Relaxed structures from a DFT study of CH3CH2CH2C adsorbed on Si-terminated tetragonal WSi2(112)

They can include metastable forms and reference structures, such as a clean host or a free molecule. Learned potentials proposed many of the starting structures, and made any amorphous part.

A slab (C4H7Si60W24), relaxed in rev-vdW-DF2 with the first 48 atoms held:
95
Lattice="12.8777 0 0 -3.2607 9.6582 0 0 0 25" pbc="T T F"
Si 3.079 3.092 6
Si 9.518 3.092 6
Si -0.154 6.311 6
Si 6.285 6.311 6
Si 3.051 9.531 6
Si 9.49 9.531 6
Si 5.51 2.3 6.67
Si 11.949 2.3 6.67
Si 2.276 5.519 6.67
Si 8.715 5.519 6.67
Si -0.957 8.739 6.67
Si 5.482 8.739 6.67
W 1.479 1.485 7.322
W 7.918 1.485 7.322
W 4.685 4.705 7.322
W 11.124 4.705 7.322
W 1.451 7.924 7.322
W 7.89 7.924 7.322
Si 3.887 0.671 7.973
Si 10.326 0.671 7.973
Si 0.654 3.89 7.973
Si 7.093 3.89 7.973
Si 3.86 7.109 7.973
Si 10.299 7.109 7.973
Si 3.085 3.098 8.643
Si 9.524 3.098 8.643
Si -0.148 6.317 8.643
Si 6.29 6.317 8.643
Si 3.057 9.537 8.643
Si 9.496 9.537 8.643
W 5.493 2.283 9.294
W 11.932 2.283 9.294
W 2.26 5.503 9.294
W 8.699 5.503 9.294
W -0.973 8.722 9.294
W 5.465 8.722 9.294
Si 1.462 1.468 9.946
Si 7.901 1.468 9.946
Si 4.668 4.688 9.946
Si 11.107 4.688 9.946
Si 1.435 7.907 9.946
Si 7.874 7.907 9.946
Si 3.893 0.676 10.616
Si 10.332 0.676 10.616
Si 0.66 3.896 10.616
Si 7.099 3.896 10.616
Si 3.866 7.115 10.616
Si 10.304 7.115 10.616
W 3.08 3.085 11.288
W 9.516 3.095 11.274
W -0.14 6.316 11.323
W 6.279 6.305 11.266
W 3.045 9.529 11.277
W 9.483 9.53 11.266
Si 5.509 2.286 11.884
Si 11.939 2.293 11.872
Si 2.268 5.507 11.933
Si 8.711 5.511 11.883
Si -0.967 8.742 11.889
Si 5.475 8.741 11.88
Si 1.445 1.488 12.718
Si 4.694 4.684 12.664
Si 1.466 7.946 12.703
Si 7.894 1.464 12.771
Si 11.076 4.683 12.759
Si 7.84 7.9 12.752
W 3.908 0.707 13.188
W 10.354 0.693 13.177
W 0.681 3.905 13.203
W 7.117 3.923 13.186
W 3.899 7.135 13.172
W 10.303 7.154 13.179
Si 3.062 3.09 13.923
Si 9.483 3.104 13.892
Si 6.23 6.295 13.885
Si -0.29 6.408 13.885
Si 3.037 9.516 13.894
Si 9.443 9.543 13.87
Si 5.545 2.354 14.394
Si 11.897 2.385 14.368
Si 8.618 5.722 14.404
Si 5.492 8.81 14.395
Si -1.115 9.008 14.409
Si 2.524 5.453 14.469
C 0.732 5.345 14.983
H -0.746 4.622 16.381
C 0.269 5.06 16.408
H 1.916 7.459 16.527
H 0.925 4.285 16.848
H -0.506 7.008 16.935
C 0.244 6.295 17.323
C 1.587 7.004 17.474
H 2.375 6.305 17.8
H 1.525 7.809 18.221
H -0.121 5.974 18.314

A slab (C4H7Si60W24), relaxed in rev-vdW-DF2 with the first 48 atoms held:
95
Lattice="12.8777 0 0 -3.2607 9.6582 0 0 0 25" pbc="T T F"
Si 3.079 3.092 6
Si 9.518 3.092 6
Si -0.154 6.311 6
Si 6.285 6.311 6
Si 3.051 9.531 6
Si 9.49 9.531 6
Si 5.51 2.3 6.67
Si 11.949 2.3 6.67
Si 2.276 5.519 6.67
Si 8.715 5.519 6.67
Si -0.957 8.739 6.67
Si 5.482 8.739 6.67
W 1.479 1.485 7.322
W 7.918 1.485 7.322
W 4.685 4.705 7.322
W 11.124 4.705 7.322
W 1.451 7.924 7.322
W 7.89 7.924 7.322
Si 3.887 0.671 7.973
Si 10.326 0.671 7.973
Si 0.654 3.89 7.973
Si 7.093 3.89 7.973
Si 3.86 7.109 7.973
Si 10.299 7.109 7.973
Si 3.085 3.098 8.643
Si 9.524 3.098 8.643
Si -0.148 6.317 8.643
Si 6.29 6.317 8.643
Si 3.057 9.537 8.643
Si 9.496 9.537 8.643
W 5.493 2.283 9.294
W 11.932 2.283 9.294
W 2.26 5.503 9.294
W 8.699 5.503 9.294
W -0.973 8.722 9.294
W 5.465 8.722 9.294
Si 1.462 1.468 9.946
Si 7.901 1.468 9.946
Si 4.668 4.688 9.946
Si 11.107 4.688 9.946
Si 1.435 7.907 9.946
Si 7.874 7.907 9.946
Si 3.893 0.676 10.616
Si 10.332 0.676 10.616
Si 0.66 3.896 10.616
Si 7.099 3.896 10.616
Si 3.866 7.115 10.616
Si 10.304 7.115 10.616
W 3.071 3.091 11.267
W 9.511 3.09 11.277
W -0.157 6.314 11.274
W 6.286 6.305 11.288
W 3.066 9.535 11.325
W 9.485 9.525 11.267
Si 5.501 2.301 11.883
Si 11.941 2.302 11.88
Si 2.267 5.512 11.873
Si 8.715 5.506 11.884
Si -0.961 8.73 11.883
Si 5.474 8.727 11.934
Si 7.932 1.507 12.703
Si 4.648 4.711 12.715
Si 7.9 7.904 12.663
Si 1.429 1.462 12.75
Si 11.098 4.682 12.769
Si 1.404 7.904 12.755
W 3.895 0.715 13.181
W 10.365 0.697 13.175
W 0.68 3.913 13.176
W 7.114 3.928 13.185
W 3.886 7.125 13.202
W 10.323 7.143 13.186
Si 3.021 3.107 13.873
Si 9.5 3.078 13.894
Si -0.195 6.324 13.892
Si 6.268 6.309 13.921
Si 9.434 9.516 13.886
Si 2.917 9.619 13.893
Si 11.95 2.383 14.395
Si 5.337 2.588 14.389
Si 2.197 5.633 14.37
Si 8.748 5.577 14.394
Si -1.063 8.954 14.403
Si 5.736 8.666 14.47
C 3.946 8.56 14.992
H 7.476 1.388 16.374
C 3.527 8.24 16.424
H 2.423 8.265 16.505
H 3.826 7.201 16.65
C 7.061 0.983 17.311
H 5.97 1.136 17.288
H 5.242 9.037 17.463
C 4.144 9.165 17.483
H 7.466 1.586 18.136
H 3.81 8.818 18.475

A slab (C4H7Si60W24), relaxed in rev-vdW-DF2 with the first 48 atoms held:
95
Lattice="12.8777 0 0 -3.2607 9.6582 0 0 0 25" pbc="T T F"
Si 3.079 3.092 6
Si 9.518 3.092 6
Si -0.154 6.311 6
Si 6.285 6.311 6
Si 3.051 9.531 6
Si 9.49 9.531 6
Si 5.51 2.3 6.67
Si 11.949 2.3 6.67
Si 2.276 5.519 6.67
Si 8.715 5.519 6.67
Si -0.957 8.739 6.67
Si 5.482 8.739 6.67
W 1.479 1.485 7.322
W 7.918 1.485 7.322
W 4.685 4.705 7.322
W 11.124 4.705 7.322
W 1.451 7.924 7.322
W 7.89 7.924 7.322
Si 3.887 0.671 7.973
Si 10.326 0.671 7.973
Si 0.654 3.89 7.973
Si 7.093 3.89 7.973
Si 3.86 7.109 7.973
Si 10.299 7.109 7.973
Si 3.085 3.098 8.643
Si 9.524 3.098 8.643
Si -0.148 6.317 8.643
Si 6.29 6.317 8.643
Si 3.057 9.537 8.643
Si 9.496 9.537 8.643
W 5.493 2.283 9.294
W 11.932 2.283 9.294
W 2.26 5.503 9.294
W 8.699 5.503 9.294
W -0.973 8.722 9.294
W 5.465 8.722 9.294
Si 1.462 1.468 9.946
Si 7.901 1.468 9.946
Si 4.668 4.688 9.946
Si 11.107 4.688 9.946
Si 1.435 7.907 9.946
Si 7.874 7.907 9.946
Si 3.893 0.676 10.616
Si 10.332 0.676 10.616
Si 0.66 3.896 10.616
Si 7.099 3.896 10.616
Si 3.866 7.115 10.616
Si 10.304 7.115 10.616
W 3.081 3.085 11.288
W 9.516 3.095 11.274
W -0.14 6.316 11.323
W 6.279 6.305 11.266
W 3.045 9.529 11.277
W 9.483 9.53 11.267
Si 5.509 2.286 11.884
Si 11.938 2.294 11.872
Si 2.268 5.507 11.932
Si 8.711 5.511 11.883
Si -0.967 8.743 11.888
Si 5.475 8.742 11.88
Si 1.445 1.488 12.717
Si 4.694 4.684 12.664
Si 1.467 7.946 12.703
Si 7.894 1.464 12.772
Si 11.075 4.683 12.76
Si 7.84 7.901 12.752
W 3.908 0.707 13.188
W 10.354 0.693 13.177
W 0.681 3.906 13.205
W 7.117 3.923 13.185
W 3.899 7.135 13.172
W 10.303 7.155 13.18
Si 3.061 3.09 13.924
Si 9.484 3.105 13.893
Si 6.232 6.295 13.885
Si -0.291 6.407 13.885
Si 3.038 9.517 13.893
Si 9.443 9.544 13.87
Si 5.545 2.355 14.394
Si 11.898 2.385 14.369
Si 8.62 5.719 14.405
Si 5.495 8.807 14.395
Si -1.115 9.007 14.408
Si 2.525 5.453 14.468
C 0.734 5.347 14.983
H -0.735 4.623 16.39
C 0.276 5.068 16.411
H 1.929 7.461 16.524
H 0.941 4.301 16.855
H -0.5 7.02 16.926
C 0.248 6.308 17.32
C 1.592 7.016 17.474
H 2.375 6.317 17.812
H 1.528 7.829 18.212
H -0.121 5.992 18.311

A slab (C4H7Si60W24), relaxed in rev-vdW-DF2 with the first 48 atoms held:
95
Lattice="12.8777 0 0 -3.2607 9.6582 0 0 0 25" pbc="T T F"
Si 3.079 3.092 6
Si 9.518 3.092 6
Si -0.154 6.311 6
Si 6.285 6.311 6
Si 3.051 9.531 6
Si 9.49 9.531 6
Si 5.51 2.3 6.67
Si 11.949 2.3 6.67
Si 2.276 5.519 6.67
Si 8.715 5.519 6.67
Si -0.957 8.739 6.67
Si 5.482 8.739 6.67
W 1.479 1.485 7.322
W 7.918 1.485 7.322
W 4.685 4.705 7.322
W 11.124 4.705 7.322
W 1.451 7.924 7.322
W 7.89 7.924 7.322
Si 3.887 0.671 7.973
Si 10.326 0.671 7.973
Si 0.654 3.89 7.973
Si 7.093 3.89 7.973
Si 3.86 7.109 7.973
Si 10.299 7.109 7.973
Si 3.085 3.098 8.643
Si 9.524 3.098 8.643
Si -0.148 6.317 8.643
Si 6.29 6.317 8.643
Si 3.057 9.537 8.643
Si 9.496 9.537 8.643
W 5.493 2.283 9.294
W 11.932 2.283 9.294
W 2.26 5.503 9.294
W 8.699 5.503 9.294
W -0.973 8.722 9.294
W 5.465 8.722 9.294
Si 1.462 1.468 9.946
Si 7.901 1.468 9.946
Si 4.668 4.688 9.946
Si 11.107 4.688 9.946
Si 1.435 7.907 9.946
Si 7.874 7.907 9.946
Si 3.893 0.676 10.616
Si 10.332 0.676 10.616
Si 0.66 3.896 10.616
Si 7.099 3.896 10.616
Si 3.866 7.115 10.616
Si 10.304 7.115 10.616
W 3.079 3.086 11.287
W 9.515 3.093 11.268
W -0.139 6.316 11.331
W 6.279 6.305 11.265
W 3.046 9.529 11.275
W 9.483 9.531 11.267
Si 5.509 2.286 11.884
Si 11.935 2.297 11.868
Si 2.268 5.507 11.931
Si 8.711 5.51 11.883
Si -0.967 8.741 11.891
Si 5.477 8.742 11.877
Si 1.446 1.488 12.717
Si 4.695 4.684 12.663
Si 1.468 7.947 12.7
Si 7.893 1.464 12.773
Si 11.073 4.679 12.765
Si 7.841 7.899 12.755
W 3.907 0.707 13.188
W 10.356 0.695 13.179
W 0.678 3.906 13.21
W 7.115 3.923 13.183
W 3.902 7.137 13.171
W 10.304 7.155 13.178
Si 3.064 3.092 13.921
Si 9.487 3.106 13.883
Si 6.235 6.294 13.883
Si -0.294 6.398 13.903
Si 3.036 9.518 13.891
Si 9.448 9.537 13.869
Si 5.539 2.361 14.395
Si 11.927 2.356 14.363
Si 8.623 5.707 14.405
Si 5.495 8.808 14.389
Si -1.107 8.996 14.413
Si 2.53 5.454 14.455
C 0.747 5.36 15.002
H 11.311 4.271 16.135
C 0.414 5.074 16.464
H -1.548 5.968 16.613
H 0.909 4.127 16.755
C -1.072 4.993 16.813
H 0.874 5.861 17.092
C -1.311 4.577 18.261
H -0.892 3.578 18.459
H 10.493 4.543 18.494
H -0.838 5.282 18.962
